Relaxed structures: Cu(111) on V-ended V2AlC(0001) (211 MAX structure)

The metal film is strained to fit the substrate, and the learned potential PET-MAD placed it. DFT then relaxed the substrate's upper half and the film's two nearest planes, with the rest of the film rigid.

The substrate's slab alone (14 Al, 14 C and 28 V atoms), relaxed in r2SCAN+rVV10:
56
Lattice="-5.7599 -4.9883 0 1.44 -7.4824 0 0 0 30.4257" pbc="T T F"
Al -4.319 -10.809 5.5
Al -2.879 -8.315 5.5
Al 0.001 -8.315 5.5
Al -4.319 -5.821 5.5
Al -1.439 -5.821 5.5
Al -2.879 -3.327 5.5
Al 0.001 -3.327 5.5
V -4.32 -9.145 7.651
V -1.44 -9.145 7.651
V -2.88 -6.651 7.651
V 0 -6.651 7.651
V -4.32 -4.157 7.651
V -1.44 -4.157 7.651
V 0 -1.663 7.651
C -2.88 -9.977 8.779
C -4.32 -7.483 8.779
C -1.44 -7.482 8.779
C -2.88 -4.988 8.779
C 0 -4.988 8.779
C -1.44 -2.494 8.779
C 0 0 8.779
V -4.32 -10.808 9.905
V -2.88 -8.314 9.905
V 0 -8.314 9.905
V -4.32 -5.82 9.905
V -1.44 -5.82 9.905
V -2.88 -3.326 9.905
V 0 -3.326 9.905
Al -4.32 -9.145 12.056
Al -1.44 -9.145 12.056
Al -2.88 -6.651 12.056
Al 0 -6.651 12.056
Al -4.32 -4.157 12.056
Al -1.44 -4.157 12.056
Al 0 -1.663 12.056
V -4.322 -10.809 14.214
V -2.882 -8.315 14.214
V -0.002 -8.315 14.214
V -4.322 -5.821 14.214
V -1.442 -5.821 14.214
V -2.882 -3.327 14.214
V -0.002 -3.327 14.214
C -2.882 -9.979 15.363
C -4.322 -7.484 15.363
C -1.442 -7.485 15.363
C -2.882 -4.99 15.363
C -0.002 -4.99 15.363
C -1.442 -2.496 15.363
C -0.002 -0.002 15.363
V -4.322 -9.148 16.409
V -1.442 -9.148 16.409
V -2.882 -6.653 16.409
V -0.002 -6.653 16.409
V -4.322 -4.159 16.409
V -1.442 -4.159 16.409
V -0.002 -1.665 16.409

The strained film alone (36 Cu atoms), relaxed in r2SCAN+rVV10:
36
Lattice="-5.7599 -4.9883 0 1.44 -7.4824 0 0 0 30.4257" pbc="T T F"
Cu -3.407 -10.226 18.698
Cu -1.487 -8.563 18.698
Cu -3.887 -7.732 18.698
Cu 0.433 -6.901 18.698
Cu -1.967 -6.069 18.698
Cu -4.367 -5.238 18.698
Cu -0.047 -4.406 18.698
Cu -2.447 -3.575 18.698
Cu -0.527 -1.912 18.698
Cu -3.887 -11.611 20.726
Cu -1.967 -9.948 20.726
Cu -4.367 -9.117 20.726
Cu -0.047 -8.286 20.726
Cu -2.447 -7.454 20.726
Cu -4.847 -6.623 20.726
Cu -0.527 -5.792 20.726
Cu -2.927 -4.96 20.726
Cu -1.007 -3.297 20.726
Cu -2.925 -8.838 22.765
Cu -1.005 -7.176 22.765
Cu -3.405 -6.344 22.765
Cu 0.915 -5.513 22.765
Cu -1.485 -4.681 22.765
Cu -3.885 -3.85 22.765
Cu 0.435 -3.019 22.765
Cu -1.965 -2.187 22.765
Cu -0.045 -0.525 22.765
Cu -3.405 -10.224 24.821
Cu -1.485 -8.561 24.821
Cu -3.885 -7.73 24.821
Cu 0.435 -6.898 24.821
Cu -1.965 -6.067 24.821
Cu -4.365 -5.236 24.821
Cu -0.045 -4.404 24.821
Cu -2.445 -3.573 24.821
Cu -0.525 -1.91 24.821
